Relaxed structures: Pm-3m YAg(110) on Pm-3m TiRu(110)

3 cells of YAg(110) on 4 of TiRu(110), with [1-11] along [001]; the film is strained by −2.0% and −2.0% in the plane and +1.9% along its normal. The learned potential PET-MAD placed the film on the substrate, for up to three pairs of terminations. DFT then relaxed up to 6 Å on each side of the interface, with the rest of the substrate held and the rest of the film rigid, and the same atoms of each slab alone.

The interface (15 Ag, 24 Ru, 24 Ti and 15 Y atoms), relaxed in r2SCAN+rVV10:
78
Lattice="6.1272 0 0 0 8.6652 0 0 0 38.4" pbc="T T F"
Ti 0.006 2.167 7.314
Ti 3.069 2.167 7.314
Ti 0.006 6.499 7.314
Ti 3.069 6.499 7.314
Ru 1.541 4.33 7.481
Ru 4.604 4.33 7.481
Ru 1.541 8.662 7.481
Ru 4.604 8.662 7.481
Ti 0.004 -0.001 9.442
Ti 3.068 -0.001 9.442
Ti 0.004 4.332 9.442
Ti 3.068 4.332 9.442
Ru 1.534 2.165 9.508
Ru 4.598 2.165 9.508
Ru 1.534 6.498 9.508
Ru 4.598 6.498 9.508
Ru 1.533 0 11.679
Ru 4.597 0 11.679
Ti 3.062 2.166 11.653
Ti 6.126 2.166 11.653
Ru 1.533 4.332 11.679
Ru 4.597 4.332 11.679
Ti 3.062 6.498 11.653
Ti 6.126 6.498 11.653
Ti 0.001 0.001 13.822
Ti 3.063 -0.001 13.816
Ru 1.532 2.165 13.822
Ru 4.595 2.166 13.822
Ti 3.063 4.332 13.816
Ti 6.126 4.33 13.822
Ru 1.53 6.498 13.819
Ru 4.596 6.498 13.819
Ti 0 2.165 16.027
Ti 3.063 2.165 16.001
Ru 1.522 4.336 15.968
Ru 4.594 4.345 15.986
Ti -0.001 6.498 16.01
Ti 3.063 6.498 15.991
Ru 1.532 8.651 15.986
Ru 4.604 8.66 15.967
Ti 3.099 0.018 18.118
Ru 4.613 2.12 18.073
Ru 1.512 2.21 18.073
Ti 3.027 4.311 18.118
Ru 1.538 6.474 18.101
Ru 4.589 6.521 18.101
Ti 6.088 4.364 18.189
Ti 0.038 8.631 18.188
Ag 1.639 0.462 20.508
Ag 4.487 3.862 20.508
Ag 0.001 6.493 20.531
Y 3.065 6.495 20.608
Y 4.724 0.958 20.742
Y 1.403 3.366 20.743
Y 5.145 5.031 23.218
Y 0.984 7.953 23.217
Ag -0.001 2.159 23.327
Y 3.063 2.16 23.421
Ag 2.065 5.097 23.384
Ag 4.064 7.889 23.385
Ag 2.043 0.716 25.902
Y 5.107 0.716 25.902
Y 1.022 3.604 25.902
Ag 4.086 3.604 25.902
Ag 0.001 6.493 25.902
Y 3.065 6.493 25.902
Y 3.06 2.16 28.473
Y 5.103 5.048 28.473
Y 1.018 7.937 28.473
Ag 6.126 2.164 28.604
Ag 2.041 5.052 28.604
Ag 4.083 7.941 28.604
Ag 2.041 0.719 30.859
Ag 4.083 3.607 30.859
Ag 6.125 6.496 30.859
Y 5.104 0.719 31.141
Y 1.02 3.608 31.141
Y 3.062 6.496 31.141

The strained slab of Pm-3m YAg(110) alone (15 Ag and 15 Y atoms), relaxed in r2SCAN+rVV10:
30
Lattice="6.1272 0 0 0 8.6652 0 0 0 24" pbc="T T F"
Y 5.109 0.708 6.703
Y 1.025 3.596 6.703
Y 3.067 6.484 6.702
Ag 2.045 0.707 7.041
Ag 4.089 3.596 7.041
Ag 0.004 6.485 7.041
Ag 0.003 2.152 9.278
Ag 2.047 5.042 9.279
Ag 4.086 7.927 9.279
Y 3.067 2.151 9.451
Y 5.11 5.04 9.451
Y 1.024 7.929 9.451
Ag 2.047 0.706 11.998
Y 5.111 0.706 11.998
Y 1.026 3.594 11.998
Ag 4.089 3.594 11.998
Ag 0.005 6.483 11.998
Y 3.068 6.483 11.998
Y 3.064 2.15 14.569
Y 5.106 5.038 14.569
Y 1.021 7.927 14.569
Ag 0.002 2.154 14.7
Ag 2.044 5.042 14.7
Ag 4.087 7.931 14.7
Ag 2.044 0.709 16.955
Ag 4.087 3.597 16.955
Ag 0.002 6.486 16.955
Y 5.108 0.709 17.237
Y 1.023 3.598 17.237
Y 3.066 6.486 17.237
